Relaxed structures from a DFT study of one Ta atom on free-standing monolayer 1H-WSe2 with one Se vacancy in the upper face

They can include metastable forms and reference structures, such as a clean host or a free molecule. Learned potentials proposed many of the starting structures, and made any amorphous part.

A slab (Se53TaW27, net moment 3 μB), relaxed in r2SCAN+rVV10:
81
Lattice="14.8463 8.5715 0 -14.8463 8.5715 0 0 0 17" pbc="T T F"
Se 0.001 -0.001 6.691
Se 1.627 2.933 6.809
Se -11.496 8.541 6.809
Se -1.727 14.268 6.81
Se 1.702 14.256 6.807
Se -1.657 2.849 6.881
Se -4.951 2.858 6.914
Se 4.94 2.859 6.897
Se -9.852 5.687 6.877
Se -6.585 5.713 6.922
Se -3.3 5.714 6.92
Se -0.016 5.746 6.899
Se 3.29 5.725 6.915
Se 6.579 5.716 6.923
Se 9.861 5.712 6.9
Se -8.246 8.578 6.915
Se -4.953 8.573 6.93
Se -1.661 8.586 6.923
Se 1.644 8.584 6.92
Se 4.945 8.573 6.93
Se 8.246 8.571 6.92
Se 11.548 8.581 6.881
Se -6.612 11.426 6.92
Se -3.314 11.43 6.915
Se -0.007 11.435 6.897
Se 3.294 11.423 6.914
Se 6.606 11.417 6.921
W 1.623 0.935 8.382
W 0.003 15.268 8.381
W -0.016 3.814 8.527
W 3.272 3.79 8.547
W -11.525 6.653 8.502
W 11.534 6.679 8.527
W -9.934 9.523 8.549
W 13.306 9.458 8.52
W -1.647 12.414 8.547
W 1.632 12.413 8.548
W -6.595 3.807 8.587
W -3.296 3.796 8.572
W 6.58 3.806 8.582
W -8.248 6.665 8.572
W -4.944 6.665 8.593
W -1.656 6.675 8.583
W 1.635 6.673 8.577
W 4.934 6.666 8.592
W 8.236 6.668 8.583
W -6.608 9.526 8.591
W -3.306 9.536 8.592
W -0.006 9.541 8.582
W 3.292 9.53 8.59
W 6.601 9.52 8.593
W 9.91 9.527 8.572
W -4.962 12.389 8.578
W 4.95 12.381 8.572
Se -4.934 2.848 10.246
Se -1.605 2.78 10.205
Se 1.577 2.772 10.165
Se 4.912 2.845 10.227
Se -9.91 5.721 10.219
Se -0.01 5.696 10.228
Se 3.272 5.687 10.236
Se 9.907 5.731 10.229
Se -11.666 8.541 10.185
Se -8.287 8.576 10.234
Se 11.635 8.572 10.205
Se -3.289 11.465 10.236
Se -0.009 11.466 10.227
Se 3.275 11.46 10.233
Se -1.613 14.391 10.165
Se 1.617 14.403 10.185
Se -6.603 5.716 10.25
Se -3.289 5.696 10.25
Se 6.586 5.71 10.251
Se -4.954 8.576 10.257
Se -1.652 8.583 10.251
Se 1.637 8.577 10.25
Se 4.941 8.573 10.257
Se 8.267 8.571 10.251
Se -6.61 11.435 10.251
Se 6.594 11.431 10.25
Ta 0.304 16.963 10.309

A slab (Se53TaW27, net moment 3 μB), relaxed in r2SCAN+rVV10:
81
Lattice="14.8463 8.5715 0 -14.8463 8.5715 0 0 0 17" pbc="T T F"
Se -0.001 0.025 6.691
Se -1.651 2.941 6.808
Se 1.648 2.942 6.807
Se -11.494 8.538 6.81
Se 11.492 8.538 6.811
Se -4.947 2.872 6.898
Se 4.945 2.872 6.898
Se -9.879 5.708 6.9
Se -6.591 5.728 6.92
Se -3.308 5.737 6.915
Se 3.306 5.737 6.915
Se 6.589 5.727 6.92
Se 9.877 5.708 6.9
Se -0.001 5.792 6.877
Se -8.244 8.582 6.916
Se -4.95 8.591 6.931
Se -1.657 8.608 6.922
Se 1.654 8.608 6.922
Se 4.948 8.591 6.93
Se 8.242 8.582 6.916
Se -6.607 11.435 6.923
Se 6.605 11.435 6.923
Se -3.301 11.451 6.92
Se -0.001 11.45 6.915
Se 3.299 11.451 6.92
Se -1.641 14.307 6.882
Se 1.639 14.306 6.881
W -1.622 0.962 8.382
W 1.621 0.964 8.38
W -3.282 3.803 8.548
W 3.279 3.803 8.548
W -0.001 3.859 8.501
W -11.553 6.673 8.527
W 11.55 6.674 8.528
W -9.929 9.533 8.548
W 9.926 9.534 8.548
W 0 15.39 8.52
W -6.587 3.819 8.582
W 6.585 3.819 8.582
W -8.251 6.675 8.578
W -4.948 6.681 8.591
W -1.65 6.691 8.572
W 1.647 6.691 8.572
W 4.946 6.681 8.591
W 8.248 6.675 8.578
W -6.608 9.536 8.592
W 6.605 9.536 8.592
W -3.302 9.552 8.594
W -0.001 9.552 8.587
W 3.3 9.552 8.593
W -4.954 12.395 8.583
W -1.641 12.414 8.573
W 1.639 12.414 8.572
W 4.952 12.395 8.583
Se -1.566 2.793 10.184
Se 1.563 2.794 10.184
Se -4.921 2.855 10.227
Se 4.918 2.855 10.227
Se -9.919 5.739 10.229
Se -3.284 5.702 10.234
Se -0.001 5.724 10.219
Se 3.282 5.702 10.233
Se 9.917 5.739 10.229
Se -11.659 8.575 10.165
Se -8.287 8.586 10.236
Se 8.284 8.586 10.236
Se 11.656 8.575 10.165
Se -0.001 11.469 10.246
Se -1.606 14.387 10.205
Se 1.604 14.385 10.205
Ta 0.002 0.376 10.309
Se -6.6 5.725 10.251
Se 6.598 5.725 10.251
Se -4.952 8.588 10.257
Se -1.65 8.591 10.251
Se 1.648 8.591 10.25
Se 4.95 8.588 10.257
Se -6.609 11.444 10.252
Se 6.606 11.444 10.252
Se -3.29 11.47 10.251
Se 3.288 11.47 10.251

A slab (Se53TaW27, net moment 1 μB), relaxed in r2SCAN+rVV10:
81
Lattice="14.8463 8.5715 0 -14.8463 8.5715 0 0 0 17" pbc="T T F"
Ta -1.873 16.052 5.824
Se -0.013 17.134 7.56
Se -1.655 2.88 7.75
Se 1.67 2.828 7.797
Se -4.953 2.874 7.818
Se -9.874 5.715 7.812
Se -6.589 5.725 7.839
Se -3.295 5.721 7.833
Se 0.015 5.729 7.813
Se 3.312 5.706 7.84
Se -11.558 8.598 7.796
Se -8.246 8.582 7.84
Se -1.643 8.573 7.839
Se 1.666 8.569 7.84
Se 4.957 8.566 7.85
Se 8.248 8.572 7.829
Se 11.587 8.592 7.801
Se -9.886 11.432 7.84
Se -3.295 11.423 7.829
Se 0.015 11.411 7.819
Se 3.31 11.424 7.833
Se 6.606 11.428 7.838
Se -4.936 14.29 7.822
Se -1.607 14.306 7.805
Se 1.668 14.265 7.751
Se 6.608 5.715 7.853
Se -4.946 8.576 7.85
Se -6.59 11.432 7.853
W -1.502 0.98 9.362
W -0.002 3.79 9.44
W -13.341 9.434 9.399
W 3.286 15.241 9.439
W 0.104 15.351 9.365
W -6.588 3.816 9.498
W -3.28 3.793 9.474
W 3.296 3.787 9.492
W -8.247 6.673 9.498
W -4.938 6.667 9.509
W -1.636 6.66 9.493
W 1.659 6.659 9.499
W 4.953 6.661 9.516
W 8.275 6.675 9.503
W -9.915 9.527 9.492
W -6.598 9.525 9.516
W -3.289 9.533 9.508
W 0.014 9.524 9.499
W 3.308 9.528 9.509
W 6.613 9.523 9.507
W 9.909 9.542 9.473
W -8.243 12.381 9.515
W -4.925 12.396 9.503
W -1.625 12.377 9.474
W 1.648 12.402 9.475
W 4.953 12.391 9.493
W -3.265 15.256 9.469
Se 1.586 2.743 11.098
Se -1.584 2.784 11.115
Se -9.923 5.737 11.141
Se 0.01 5.675 11.142
Se -11.673 8.567 11.099
Se 11.69 8.615 11.074
Se -1.537 14.385 11.074
Se 1.624 14.375 11.116
Se -4.925 2.851 11.151
Se -6.596 5.718 11.168
Se -3.276 5.689 11.157
Se 3.291 5.686 11.17
Se 6.619 5.72 11.174
Se -8.273 8.573 11.17
Se -4.938 8.574 11.176
Se -1.636 8.566 11.165
Se 1.657 8.566 11.169
Se 4.959 8.574 11.176
Se 8.292 8.584 11.164
Se -9.912 11.417 11.17
Se -6.58 11.438 11.174
Se 0.01 11.447 11.152
Se 6.604 11.438 11.164
Se -3.264 11.456 11.165
Se 3.292 11.456 11.157
Se -4.894 14.314 11.158

A slab (Se53TaW27, net moment 5 μB), relaxed in r2SCAN+rVV10:
81
Lattice="14.8463 8.5715 0 -14.8463 8.5715 0 0 0 17" pbc="T T F"
Ta -0.002 3.768 5.974
Se -0.001 17.104 7.416
Se -1.764 2.764 7.515
Se 1.762 2.763 7.513
Se -0.001 5.738 7.647
Se -11.529 8.537 7.6
Se 11.527 8.538 7.6
Se -1.621 14.262 7.64
Se 1.619 14.262 7.64
Se -6.609 5.698 7.69
Se -3.324 5.707 7.652
Se 3.321 5.707 7.651
Se 6.607 5.697 7.69
Se -8.246 8.552 7.683
Se -4.953 8.559 7.702
Se -1.66 8.567 7.69
Se 1.658 8.567 7.689
Se 4.951 8.559 7.702
Se 8.244 8.552 7.683
Se -9.866 11.413 7.667
Se -6.591 11.405 7.695
Se -3.294 11.414 7.693
Se -0.001 11.406 7.689
Se 3.292 11.414 7.694
Se 6.589 11.405 7.695
Se 9.864 11.413 7.667
Se -4.956 14.253 7.67
Se 4.954 14.253 7.671
W -0.001 3.699 9.193
W -13.283 9.399 9.178
W 13.281 9.397 9.179
W -0.001 15.376 9.234
W -3.304 3.791 9.301
W 3.301 3.791 9.301
W -1.683 6.633 9.331
W 1.68 6.633 9.33
W -8.263 6.65 9.349
W 8.26 6.65 9.349
W -9.926 9.503 9.318
W 9.924 9.503 9.319
W -1.635 12.38 9.344
W 1.633 12.38 9.345
W -3.277 15.229 9.292
W 3.275 15.228 9.293
W -4.95 6.64 9.353
W 4.948 6.64 9.353
W -6.609 9.504 9.363
W -3.299 9.513 9.365
W -0.001 9.5 9.355
W 3.296 9.513 9.365
W 6.607 9.504 9.363
W -8.243 12.362 9.353
W -4.941 12.366 9.356
W 4.939 12.366 9.357
W 8.24 12.362 9.353
Se -1.586 2.72 10.871
Se 1.584 2.72 10.871
Se -0.001 5.588 10.914
Se -11.673 8.554 10.937
Se 11.67 8.553 10.938
Se -6.609 5.696 11.018
Se -3.29 5.658 11.005
Se 3.288 5.658 11.004
Se 6.607 5.696 11.018
Se -4.952 8.547 11.025
Se -1.648 8.528 11.015
Se 1.646 8.528 11.015
Se 4.95 8.547 11.025
Se -8.291 8.558 11.011
Se 8.289 8.557 11.011
Se -9.928 11.401 10.991
Se -6.597 11.414 11.025
Se -3.282 11.434 11.024
Se -0.001 11.423 11.018
Se 3.28 11.434 11.024
Se 6.595 11.414 11.026
Se 9.925 11.401 10.991
Se -4.908 14.29 10.997
Se 4.906 14.29 10.998
Se -1.586 14.379 10.951
Se 1.583 14.378 10.951

A slab (Se53TaW27, net moment 3 μB), relaxed in r2SCAN+rVV10:
81
Lattice="14.8463 8.5715 0 -14.8463 8.5715 0 0 0 17" pbc="T T F"
Se 1.616 13.631 6.136
Se -0.07 0.165 7.149
Se -11.642 8.477 7.113
Se 1.648 2.878 7.245
Se -1.7 2.983 7.181
Se -9.84 5.73 7.315
Se -6.59 5.719 7.33
Se -0.011 5.742 7.288
Se 3.291 5.704 7.303
Se 6.576 5.709 7.321
Se 9.877 5.71 7.32
Se -3.329 5.762 7.297
Se -8.266 8.562 7.34
Se -4.975 8.591 7.328
Se -1.684 8.578 7.309
Se 1.647 8.565 7.296
Se 4.955 8.553 7.316
Se 8.235 8.575 7.333
Se 11.459 8.554 7.271
Se -9.921 11.395 7.314
Se -6.613 11.433 7.333
Se -0.114 11.375 7.258
Se 3.372 11.373 7.258
Se 6.612 11.424 7.33
Se 9.874 11.434 7.322
Se -3.326 11.459 7.333
Se -1.479 14.389 7.548
W 1.309 15.292 7.774
W -1.75 1.073 8.834
W 1.629 12.358 8.774
W -0.027 3.8 8.909
W -3.317 3.855 8.948
W -13.223 9.503 8.851
W -6.598 3.818 8.999
W 3.264 3.788 8.957
W 6.57 3.804 8.983
W -8.216 6.659 9.017
W -4.952 6.684 8.994
W -1.667 6.676 8.966
W 1.643 6.663 8.963
W 4.922 6.655 8.985
W 8.221 6.663 8.992
W 11.469 6.652 9.03
W -11.314 6.796 9.041
W -9.98 9.479 8.973
W -6.623 9.533 8.999
W -3.325 9.538 8.989
W -0.011 9.518 8.961
W 3.3 9.515 8.964
W 6.588 9.514 8.994
W 9.899 9.524 8.988
W -1.662 12.337 9.015
W -4.971 12.398 9.009
W 4.945 12.402 8.962
Ta -0.598 15.979 9.516
Se 1.504 14.459 10.153
Se 1.565 2.77 10.573
Se -4.935 2.868 10.646
Se -1.653 2.856 10.587
Se -3.295 5.728 10.647
Se -0.011 5.691 10.606
Se 3.264 5.682 10.639
Se -1.652 8.577 10.637
Se 1.643 8.57 10.628
Se 11.653 8.586 10.647
Se -9.94 11.396 10.625
Se 6.578 11.426 10.644
Se 0.056 11.453 10.579
Se 3.227 11.486 10.554
Se -6.57 5.714 10.68
Se 6.562 5.706 10.653
Se 9.83 5.722 10.688
Se -11.671 8.618 10.695
Se -8.297 8.587 10.652
Se -4.966 8.585 10.662
Se 4.924 8.569 10.651
Se 8.248 8.575 10.661
Se -6.634 11.435 10.662
Se -3.325 11.413 10.677
Se 5.009 14.243 10.73
Se -1.81 14.208 10.864

A slab (Se53TaW27, net moment 3 μB), relaxed in r2SCAN+rVV10:
81
Lattice="14.8463 8.5715 0 -14.8463 8.5715 0 0 0 17" pbc="T T F"
Se 1.646 3.111 6.645
Se -0.009 0.124 6.652
Se -1.676 3.033 6.703
Se 9.643 5.582 6.811
Se -0.024 5.878 6.815
Se -1.925 14.144 6.778
Se 5.173 14.148 6.798
Se 1.863 14.191 6.778
Se -6.537 5.658 6.921
Se 6.509 5.678 6.914
Se -3.319 5.754 6.881
Se 3.294 5.795 6.863
Se -11.593 8.518 6.876
Se -8.291 8.512 6.911
Se -5.009 8.549 6.906
Se 8.281 8.517 6.935
Se -1.693 8.639 6.883
Se 4.979 8.576 6.908
Se 1.652 8.652 6.881
Se -6.708 11.347 6.92
Se 6.686 11.346 6.928
Se -9.95 11.39 6.878
Se -3.42 11.386 6.915
Se 3.372 11.408 6.904
Se 9.936 11.361 6.912
Se -0.034 11.489 6.884
Se 11.615 8.49 6.961
W 1.508 1.365 8.34
W -1.453 1.284 8.41
W -0.016 3.951 8.437
W 1.317 15.982 8.398
W -3.257 3.828 8.531
W 3.243 3.859 8.498
W -1.665 6.728 8.528
W 1.629 6.735 8.52
W -9.964 9.486 8.54
W -0.024 9.582 8.543
W 1.674 12.349 8.536
W 3.633 14.971 8.523
Ta -1.262 15.774 8.524
W 6.499 3.765 8.576
W -8.201 6.594 8.583
W 8.16 6.59 8.593
W -4.94 6.661 8.58
W 4.908 6.683 8.573
W -6.67 9.456 8.59
W -3.374 9.505 8.571
W 3.331 9.53 8.567
W 6.64 9.463 8.601
W 9.956 9.467 8.582
W -5.095 12.333 8.586
W -1.743 12.326 8.559
W 5.056 12.339 8.579
W 8.318 12.325 8.592
W -3.684 14.97 8.559
Se -11.831 8.541 10.053
Se 11.824 8.524 10.102
Se -4.854 2.804 10.235
Se 4.824 2.814 10.204
Se -1.555 2.958 10.211
Se 1.555 2.973 10.187
Se -3.269 5.722 10.214
Se 3.24 5.737 10.2
Se -0.013 5.794 10.174
Se -8.345 8.521 10.24
Se -1.668 8.608 10.212
Se 1.631 8.616 10.205
Se -3.393 11.385 10.231
Se 3.331 11.426 10.22
Se -0.019 11.471 10.206
Se 1.704 14.268 10.174
Se -6.538 5.667 10.256
Se 6.49 5.669 10.252
Se -4.994 8.546 10.259
Se 8.305 8.514 10.259
Se 4.949 8.565 10.258
Se -6.72 11.353 10.254
Se 6.675 11.36 10.261
Se -1.86 14.156 10.324
Se 5.103 14.178 10.335
Se 9.679 5.594 10.355

A slab (Se53TaW27, net moment 3 μB), relaxed in r2SCAN+rVV10:
81
Lattice="14.8463 8.5715 0 -14.8463 8.5715 0 0 0 17" pbc="T T F"
Se -1.628 13.462 6.119
Se -0.003 0.088 7.176
Se 11.526 8.591 7.296
Se -1.668 2.874 7.403
Se 1.685 2.869 7.414
Se 0.116 11.347 7.373
Se -3.417 11.354 7.372
Se 4.948 2.869 7.491
Se -9.849 5.714 7.47
Se -6.588 5.718 7.489
Se -3.304 5.703 7.468
Se 0.004 5.711 7.458
Se 3.293 5.72 7.487
Se 6.54 5.72 7.5
Se 9.772 5.744 7.453
Se -4.97 8.548 7.47
Se -11.487 8.587 7.451
Se -8.246 8.576 7.487
Se -1.653 8.55 7.451
Se 1.673 8.552 7.47
Se 4.945 8.575 7.504
Se 8.209 8.569 7.516
Se -6.648 11.426 7.484
Se 3.335 11.44 7.475
Se 6.597 11.431 7.5
Se 9.874 11.432 7.475
Se 1.666 14.369 7.517
Ta -1.534 15.222 7.706
W -1.648 12.334 8.842
W -13.226 9.48 9.037
W 13.244 9.49 8.972
W -3.293 3.785 9.122
W 0.009 3.767 9.083
W 3.29 3.81 9.143
W -11.454 6.674 9.15
W -4.934 6.66 9.15
W -1.651 6.651 9.125
W 1.639 6.658 9.144
W -6.602 9.514 9.147
W -3.313 9.523 9.105
W 0.009 9.519 9.104
W 9.917 9.529 9.136
W -4.968 12.402 9.097
W 1.655 12.387 9.098
W -6.599 3.819 9.156
W 6.569 3.822 9.168
W -8.228 6.673 9.159
W 4.913 6.67 9.177
W 8.164 6.651 9.185
W 11.195 6.858 9.188
W -9.892 9.54 9.153
W 3.295 9.533 9.151
W 6.583 9.537 9.175
W 4.961 12.405 9.162
W 0.46 15.701 9.276
Se -1.587 14.462 10.256
Se -1.592 2.744 10.722
Se -3.223 11.511 10.671
Se -0.075 11.5 10.675
Se 1.607 2.762 10.757
Se -4.941 2.852 10.804
Se 4.927 2.861 10.829
Se -9.853 5.726 10.842
Se -6.575 5.723 10.825
Se -3.276 5.684 10.802
Se -0.013 5.665 10.78
Se 3.255 5.7 10.83
Se -11.613 8.588 10.787
Se -8.248 8.582 10.826
Se -4.927 8.585 10.805
Se -1.651 8.582 10.772
Se 1.625 8.581 10.801
Se 4.924 8.587 10.837
Se 8.254 8.588 10.823
Se 11.631 8.659 10.822
Se -6.583 11.429 10.791
Se 3.274 11.449 10.801
Se 6.598 11.445 10.834
Se 6.536 5.709 10.861
Se -5.039 14.228 10.881
Se 1.726 14.298 10.876

A slab (Se53TaW27, net moment 3 μB), relaxed in r2SCAN+rVV10:
81
Lattice="14.8463 8.5715 0 -14.8463 8.5715 0 0 0 17" pbc="T T F"
Se -1.628 13.802 5.654
Se -0.013 0.006 7.648
Ta -1.55 15.042 7.618
Se -1.661 2.837 7.874
Se 1.664 2.811 7.909
Se -3.302 5.718 7.939
Se -0.001 5.723 7.926
Se 11.583 8.523 7.852
Se -11.56 8.577 7.928
Se 9.89 11.411 7.933
Se 4.932 14.285 7.944
Se -6.599 5.725 7.951
Se 3.297 5.71 7.956
Se 6.608 5.711 7.982
Se -8.254 8.582 7.964
Se -4.939 8.603 7.971
Se -1.655 8.605 7.961
Se 1.634 8.599 7.963
Se 4.94 8.57 7.971
Se 8.241 8.55 7.959
Se -9.892 11.429 7.961
Se -6.587 11.437 7.988
Se 3.274 11.441 7.967
Se 6.587 11.424 7.956
Se -3.261 11.517 7.989
Se -0.05 11.51 7.98
Se -4.922 14.27 7.987
Se 1.549 14.298 7.988
W -0.005 3.767 9.548
W -13.328 9.417 9.523
W 13.305 9.453 9.474
W -3.288 3.778 9.578
W 3.284 3.784 9.608
W 6.591 3.804 9.644
W -8.26 6.668 9.615
W -4.942 6.671 9.616
W -1.65 6.666 9.604
W 1.639 6.666 9.61
W 4.938 6.66 9.633
W 8.263 6.666 9.65
W -9.926 9.526 9.62
W -6.604 9.525 9.639
W 3.29 9.535 9.631
W 6.604 9.521 9.627
W 9.922 9.498 9.596
W -3.287 9.562 9.638
W -0.015 9.558 9.631
W 1.627 12.4 9.642
W 4.938 12.388 9.621
W 8.251 12.378 9.605
W -1.642 12.551 9.635
W 3.27 15.246 9.601
W -4.938 12.402 9.658
W -3.284 15.224 9.685
W 0.066 15.473 9.69
Se -1.595 2.745 11.193
Se 1.579 2.74 11.214
Se -0.008 5.666 11.245
Se -11.673 8.576 11.241
Se 11.669 8.608 11.237
Se 4.919 2.848 11.294
Se -9.918 5.731 11.275
Se -6.597 5.713 11.273
Se -3.285 5.681 11.261
Se 3.269 5.691 11.281
Se 6.589 5.716 11.303
Se 9.89 5.711 11.346
Se -8.277 8.566 11.29
Se -4.938 8.577 11.293
Se -1.648 8.571 11.284
Se 1.633 8.575 11.284
Se 4.945 8.573 11.293
Se 8.283 8.586 11.288
Se -6.601 11.424 11.31
Se 3.29 11.443 11.298
Se 6.601 11.436 11.28
Se 9.915 11.407 11.252
Se -3.246 11.489 11.298
Se -0.038 11.482 11.294
Se 1.646 14.338 11.304
Se -1.562 14.448 11.346

A slab (Se53TaW27, net moment 3 μB), relaxed in r2SCAN+rVV10:
81
Lattice="14.8463 8.5715 0 -14.8463 8.5715 0 0 0 17" pbc="T T F"
Se 11.335 9.277 6.426
Se -1.145 13.75 6.426
Se 14.734 8.507 6.671
Se -1.665 3.03 6.928
Ta 12.393 7.155 6.872
Se 1.792 14.186 6.928
Se 1.632 2.806 6.996
Se -11.601 8.582 6.996
Se 4.953 2.86 7.068
Se -5.062 3.015 7.105
Se -9.855 5.694 7.073
Se 3.3 5.693 7.092
Se 6.627 5.724 7.122
Se -6.615 5.763 7.127
Se -3.327 5.78 7.095
Se 0.003 5.762 7.073
Se 1.683 8.533 7.127
Se -8.266 8.583 7.092
Se -4.959 8.586 7.128
Se -1.649 8.563 7.125
Se 4.956 8.555 7.128
Se 8.226 8.581 7.095
Se 0.08 11.252 7.105
Se -6.576 11.449 7.122
Se -3.302 11.405 7.095
Se 3.342 11.372 7.095
Se 6.592 11.434 7.125
Se 10.055 5.805 7.183
W -1.718 1.008 8.372
W 0.013 15.151 8.372
W 1.406 0.812 8.548
W -3.304 3.847 8.71
W -0.005 3.797 8.654
W 3.266 3.754 8.713
W -9.963 9.524 8.713
W 9.922 9.59 8.665
W -1.581 12.369 8.665
W 1.68 12.358 8.71
W 3.286 15.24 8.654
W 6.591 3.806 8.765
W -6.651 3.873 8.806
W 1.658 6.632 8.774
W 4.942 6.641 8.775
W -8.274 6.692 8.774
W -4.96 6.69 8.799
W -1.657 6.661 8.774
W 8.28 6.696 8.79
W 0.029 9.447 8.806
W -6.625 9.531 8.775
W -3.293 9.528 8.787
W 3.313 9.503 8.798
W 6.605 9.528 8.787
W -4.908 12.394 8.79
W 4.94 12.378 8.774
W 11.543 6.665 9.103
Se -1.608 2.741 10.257
Se 1.537 2.674 10.283
Se -11.762 8.566 10.282
Se 11.68 8.745 10.345
Se -1.433 14.314 10.345
Se 1.569 14.38 10.257
Se 4.899 2.829 10.398
Se -4.942 2.877 10.386
Se -0.004 5.639 10.401
Se 3.284 5.631 10.421
Se -3.296 5.692 10.438
Se 6.597 5.711 10.431
Se -8.329 8.6 10.421
Se 8.318 8.616 10.409
Se -6.602 11.43 10.431
Se 0.021 11.425 10.386
Se 3.282 11.443 10.438
Se -3.226 11.468 10.409
Se 4.881 14.32 10.401
Se -6.631 5.765 10.471
Se -1.657 8.548 10.464
Se 1.677 8.519 10.471
Se 4.966 8.543 10.454
Se -4.965 8.601 10.454
Se 6.574 11.434 10.464
Se 9.784 5.649 10.574

A slab (Se53TaW27, net moment 3 μB), relaxed in r2SCAN+rVV10:
81
Lattice="14.8463 8.5715 0 -14.8463 8.5715 0 0 0 17" pbc="T T F"
Se -0.004 16.621 5.611
Ta 0 0.695 7.591
Se -1.624 2.789 7.957
Se 1.622 2.789 7.958
Se -9.904 5.723 8.036
Se -6.599 5.718 8.042
Se -3.298 5.688 8.039
Se -0.001 5.701 8.022
Se 3.295 5.689 8.039
Se 6.597 5.718 8.043
Se 9.901 5.723 8.036
Se -11.568 8.58 8.023
Se -8.253 8.577 8.046
Se -4.938 8.58 8.045
Se -1.647 8.58 8.038
Se 1.645 8.58 8.038
Se 4.936 8.581 8.045
Se 8.251 8.577 8.046
Se 11.565 8.58 8.023
Se -9.889 11.42 8.04
Se -6.592 11.433 8.045
Se 6.59 11.433 8.045
Se 9.887 11.419 8.04
Se -3.274 11.469 8.04
Se -0.001 11.473 8.039
Se 3.272 11.469 8.04
Se -1.586 14.404 8.026
Se 1.583 14.404 8.026
W -0.001 15.589 9.619
W -6.598 3.811 9.707
W -3.289 3.758 9.697
W -0.001 3.759 9.668
W 3.287 3.759 9.698
W 6.596 3.811 9.707
W -11.564 6.699 9.688
W -8.252 6.671 9.708
W -4.94 6.663 9.703
W -1.645 6.65 9.691
W 1.642 6.651 9.691
W 4.938 6.663 9.703
W 8.25 6.671 9.708
W 11.562 6.699 9.688
W -13.25 9.4 9.706
W 13.248 9.399 9.705
W -9.909 9.529 9.714
W -6.595 9.526 9.708
W -3.287 9.548 9.703
W -0.001 9.546 9.699
W 3.285 9.548 9.703
W 6.593 9.527 9.708
W 9.907 9.529 9.714
W -4.939 12.396 9.703
W 4.937 12.396 9.703
W -1.626 12.452 9.7
W 1.624 12.452 9.7
Se -1.599 2.767 11.343
Se 1.597 2.768 11.344
Se -0.001 5.669 11.341
Se -1.559 14.441 11.32
Se 1.557 14.441 11.32
Se -4.938 2.86 11.374
Se 4.936 2.86 11.374
Se -9.92 5.727 11.364
Se -6.596 5.719 11.37
Se -3.286 5.678 11.355
Se 3.284 5.678 11.355
Se 6.593 5.719 11.371
Se 9.918 5.727 11.364
Se -11.573 8.546 11.389
Se 11.571 8.546 11.389
Se -8.249 8.574 11.374
Se -4.933 8.577 11.366
Se -1.643 8.57 11.357
Se 1.641 8.57 11.358
Se 4.93 8.578 11.366
Se 8.247 8.574 11.374
Se -6.59 11.436 11.369
Se 6.588 11.436 11.369
Se -3.271 11.472 11.365
Se -0.001 11.472 11.362
Se 3.269 11.473 11.365

A slab (Se53TaW27, net moment 3 μB), relaxed in r2SCAN+rVV10:
81
Lattice="14.8463 8.5715 0 -14.8463 8.5715 0 0 0 17" pbc="T T F"
Ta 11.572 6.681 5.975
Se 0.022 0.013 7.416
Se 11.561 8.709 7.516
Se -1.523 14.229 7.516
Se 1.673 2.837 7.64
Se -1.642 2.884 7.6
Se 9.865 5.696 7.647
Se -11.553 8.603 7.64
Se 1.676 14.28 7.6
Se -4.963 2.887 7.667
Se 4.957 2.862 7.689
Se -9.877 5.719 7.67
Se -6.594 5.727 7.695
Se -3.296 5.721 7.683
Se 0.014 5.73 7.67
Se 3.304 5.71 7.693
Se 6.586 5.718 7.69
Se -8.25 8.578 7.693
Se -4.948 8.568 7.702
Se -1.642 8.566 7.69
Se 1.662 8.57 7.695
Se 4.946 8.574 7.702
Se 8.231 8.589 7.652
Se -6.601 11.416 7.69
Se -3.293 11.406 7.652
Se 0.018 11.402 7.667
Se 3.306 11.429 7.683
Se 6.597 11.439 7.69
W -1.509 0.936 9.179
W 1.519 0.877 9.234
W 11.631 6.715 9.194
W 0.056 15.369 9.179
W -3.279 3.79 9.318
W 0.008 3.788 9.292
W 3.296 3.791 9.344
W -11.562 6.685 9.292
W -1.64 6.657 9.349
W 8.249 6.705 9.331
W -9.916 9.531 9.344
W 9.901 9.529 9.302
W -4.916 12.364 9.331
W -1.643 12.382 9.302
W 1.642 12.409 9.319
W 4.945 12.395 9.349
W -6.596 3.818 9.353
W 6.607 3.815 9.355
W -8.251 6.675 9.356
W -4.938 6.662 9.363
W 1.655 6.661 9.356
W 4.947 6.665 9.365
W -6.601 9.524 9.365
W -3.288 9.531 9.353
W 0.008 9.522 9.353
W 3.3 9.536 9.363
W 6.61 9.531 9.353
Se -1.583 2.752 10.938
Se 9.995 5.771 10.915
Se 11.687 8.578 10.872
Se -1.575 14.404 10.872
Se 1.592 14.396 10.939
Se 1.59 2.748 10.951
Se 4.942 2.854 11.017
Se -9.933 5.742 10.997
Se -6.598 5.717 11.025
Se -3.278 5.679 11.011
Se 0.006 5.67 10.997
Se 3.292 5.69 11.024
Se 6.625 5.727 11.015
Se -11.671 8.575 10.951
Se -8.273 8.578 11.024
Se -4.938 8.575 11.025
Se -1.641 8.566 11.018
Se 1.652 8.57 11.025
Se 4.957 8.579 11.025
Se 8.29 8.584 11.004
Se -6.574 11.446 11.015
Se 6.598 11.439 11.018
Se 9.924 11.411 10.991
Se -3.267 11.46 11.005
Se -0.002 11.461 10.991
Se 3.279 11.466 11.011
